Relaxed surfaces of Sn3SiO5 (Cc)

Miller indices refer to the conventional cell with roughly a = 7.7 Å, b = 7.7 Å, c = 10.0 Å, beta = 90.2°. A slab's termination, or an adsorbate's site, needn't be the most stable one. Unless it was free, the lattice is the bulk crystal's, which may come from another functional.

A (100) slab (30 O, 6 Si and 18 Sn atoms), relaxed in r2SCAN with the first 18 atoms held:
54
Lattice="7.6602 0 0 0 9.9747 0 0 0 25.3393" pbc="T T F"
Sn 2.093 2.473 10.991
Sn 5.567 7.461 10.991
O 3.492 0.807 11.125
O 4.168 5.794 11.125
O 5.882 0.796 12.253
O 1.778 5.784 12.253
Si 4.338 0.243 12.444
O 3.287 3.594 12.414
Si 3.322 5.23 12.444
O 4.374 8.581 12.414
O 1.188 1.706 12.745
O 6.472 6.694 12.745
Sn 7.591 4.955 12.912
Sn 0.069 9.942 12.912
O 3.738 0.807 13.836
O 3.922 5.794 13.836
Sn 2.443 2.387 14.349
Sn 5.217 7.374 14.349
Sn 6.154 2.526 7.078
Sn 1.506 7.514 7.078
O 7.526 1.078 7.396
O 0.135 6.066 7.396
Si 0.684 0.49 8.642
O 2.236 0.995 8.641
O 7.009 3.815 8.606
Si 6.976 5.478 8.642
O 5.425 5.982 8.641
O 0.651 8.802 8.606
O 5.122 1.888 8.881
O 2.538 6.875 8.881
Sn 4.031 0.125 9.027
Sn 3.63 5.113 9.027
O 0.06 0.997 10.09
O 7.6 5.984 10.09
Sn 6.382 2.616 10.379
Sn 1.278 7.604 10.379
Sn 5.992 2.517 14.613
Sn 1.668 7.504 14.613
O 7.252 0.802 14.96
O 0.408 5.789 14.96
O 2.025 0.8 15.927
O 5.636 5.788 15.927
Sn 3.679 4.969 16.166
Sn 3.981 9.956 16.166
Si 0.491 0.29 16.256
O 7.094 3.626 16.311
Si 7.169 5.278 16.256
O 0.566 8.614 16.311
O 4.978 1.788 16.382
O 2.682 6.775 16.382
O 7.558 0.895 17.612
O 0.102 5.882 17.612
Sn 6.279 2.441 17.965
Sn 1.382 7.428 17.965

A (010) slab (30 O, 6 Si and 18 Sn atoms), relaxed in r2SCAN with the first 22 atoms held:
54
Lattice="7.7014 0 0 -0.0418 9.9747 0 0 0 27.2237" pbc="T T F"
Sn 1.918 2.497 11.519
O 7.039 0.826 11.56
O 3.167 5.813 11.834
Sn 5.748 7.485 11.874
Sn 1.405 7.412 12.225
O 3.676 1.738 12.423
Si 7.232 0.273 13.104
O 7.167 8.612 13.068
O 5.89 5.819 13.274
Sn 3.85 0 13.543
O 0.899 5.831 13.52
O 0.92 0.843 13.704
Sn 3.829 4.987 13.681
O 5.911 0.832 13.95
Si 7.211 5.26 14.12
O 7.188 3.624 14.155
O 3.655 6.725 14.8
Sn 1.426 2.425 14.999
Sn 5.769 2.497 15.349
O 3.188 0.826 15.39
O 7.018 5.813 15.664
Sn 1.898 7.485 15.705
O 3.799 7.406 7.038
Sn 2.058 8.173 7.572
O 2.62 0.24 7.77
Sn 5.033 7.596 8.576
Si 3.206 0.225 9.274
Sn 7.673 5.581 9.295
O 1.977 5.731 9.488
O 3.329 8.57 9.529
Sn 7.601 0.312 9.642
O 4.659 5.826 9.625
O 4.552 1.021 9.673
O 1.917 0.765 10.241
Si 3.3 5.264 10.28
O 3.355 3.609 10.356
Sn 5.143 2.514 10.979
O 7.525 6.766 10.971
Sn 5.122 7.502 16.245
O 7.545 1.779 16.253
Si 3.321 0.276 16.944
O 3.334 8.596 16.868
O 1.896 5.752 16.982
O 4.68 0.838 17.599
Sn 7.58 5.299 17.581
O 4.531 6.008 17.551
O 1.998 0.744 17.736
O 3.35 3.583 17.695
Sn 7.694 0.594 17.928
Si 3.185 5.213 17.95
Sn 5.053 2.608 18.648
O 2.599 5.227 19.454
Sn 2.079 3.185 19.652
O 3.82 2.418 20.186

A (112) slab (30 O, 6 Si and 18 Sn atoms), relaxed in r2SCAN with the first 22 atoms held:
54
Lattice="5.4312 0 0 -0.0878 14.7689 0 0 0 25.2871" pbc="T T F"
Sn 4.675 7.003 10.811
Sn -0.011 10.8 10.808
Sn 0.047 14.55 10.761
Sn 5.367 3.343 10.874
O 2.705 8.381 11.175
O 0.656 12.649 11.471
O 1.983 0.428 11.696
O 3.649 10.736 11.986
Sn 2.675 12.937 12.139
O 1.684 3.046 12.274
Si 2.696 9.455 12.41
O 4.455 4.022 12.609
O 1.164 10.077 12.598
Sn 2.571 4.977 12.765
Si 2.024 1.54 12.896
O 3.433 1.516 13.691
O 3.259 8.804 13.78
O 0.798 1.206 13.952
Sn 0.076 10.544 14.429
Sn 4.704 2.998 14.479
Sn 0.018 6.794 14.476
Sn 5.309 14.107 14.542
Sn 0.653 13.706 7.2
Sn 0.471 7.424 7.419
O 4.243 13.044 7.789
O 1.62 5.923 8.201
O 1.675 12.268 8.242
Si 3.208 12.257 8.74
O 4.442 7.802 8.897
O 3.646 10.666 8.937
O 1.106 0.255 8.956
Sn 2.808 1.45 8.98
O 2.008 3.373 9.12
Sn 2.615 8.958 9.056
Si 2.041 4.982 9.443
O 3.437 5.379 10.2
O 3.415 12.919 10.229
O 0.851 5.174 10.588
O 2.751 4.232 14.851
O 0.704 8.631 15.212
O 1.998 11.162 15.339
O 1.815 13.867 15.557
Sn 2.699 9.132 15.806
O 3.821 6.489 15.951
Sn 2.689 0.988 16.102
Si 2.684 5.232 16.13
O 1.147 5.825 16.248
O 4.543 0.089 16.303
Si 1.842 12.417 16.412
O 0.337 12.261 16.973
O 3.318 4.609 17.487
O 2.984 12.476 17.514
Sn 4.918 5.924 17.788
Sn 4.626 13.535 18.08

A (001) slab (40 O, 8 Si and 24 Sn atoms), relaxed in r2SCAN with the first 38 atoms held:
72
Lattice="7.7014 0 0 0 7.6602 0 0 0 34.2293" pbc="T T F"
O 7.146 3.287 12.127
O 3.295 7.117 12.127
Sn 3.787 3.761 13.49
Sn 7.638 7.591 13.49
Si 7.169 3.322 13.764
Si 3.318 7.153 13.764
O 4.708 0.092 14.334
O 1.998 0.338 14.322
O 6.976 1.778 14.316
O 0.857 3.922 14.334
O 5.848 4.168 14.322
O 3.125 5.608 14.316
O 3.614 2.642 15.228
O 7.464 6.472 15.228
Sn 5.214 1.387 15.915
Sn 1.363 5.217 15.915
Sn 1.856 1.737 15.988
Sn 5.706 5.567 15.988
O 3.274 0.544 17.115
O 7.125 4.374 17.115
Sn 7.617 0.069 18.477
Sn 3.767 3.899 18.477
Si 3.297 0.508 18.751
Si 7.148 4.338 18.751
O 3.104 2.052 19.304
O 5.827 3.492 19.31
O 0.836 3.738 19.321
O 6.955 5.882 19.304
O 1.977 7.322 19.31
O 4.687 7.568 19.321
O 7.443 1.188 20.216
O 3.593 5.019 20.216
Sn 1.342 2.443 20.903
Sn 5.193 6.273 20.903
Sn 5.686 2.093 20.975
Sn 1.835 5.923 20.975
O 7.104 3.287 22.102
O 3.253 7.117 22.102
Sn 7.699 1.816 7.498
O 1.968 1.179 7.616
Sn 3.211 5.373 7.62
O 1.163 5.556 7.996
O 4.597 1.361 8.349
O 7.061 7.585 8.449
Si 3.089 1.858 8.544
O 2.896 3.494 8.635
Si 0.154 6.278 8.971
O 3.689 6.472 9.386
O 0.023 2.684 9.461
Sn 5.334 0.158 9.899
O 6.866 5.442 9.898
O 2.631 1.507 10.154
Sn 6.022 3.55 10.401
Sn 1.648 3.474 10.514
Sn 2.129 7.17 10.536
Sn 3.172 4.036 23.591
Sn 7.517 0.07 23.711
Si 7.241 3.418 23.72
Si 3.108 7.419 23.703
O 1.814 0.67 24.076
O 1.13 3.506 24.141
O 4.462 0.394 24.307
O 6.385 4.62 24.36
O 6.73 2.016 24.462
O 2.771 5.96 24.475
O 3.502 3.123 25.418
O 7.625 6.972 25.644
Sn 5.015 1.652 25.827
Sn 1.525 2.709 26.145
Sn 6.527 5.312 26.312
Sn 1.86 6.489 26.416
O 0.864 4.666 26.649
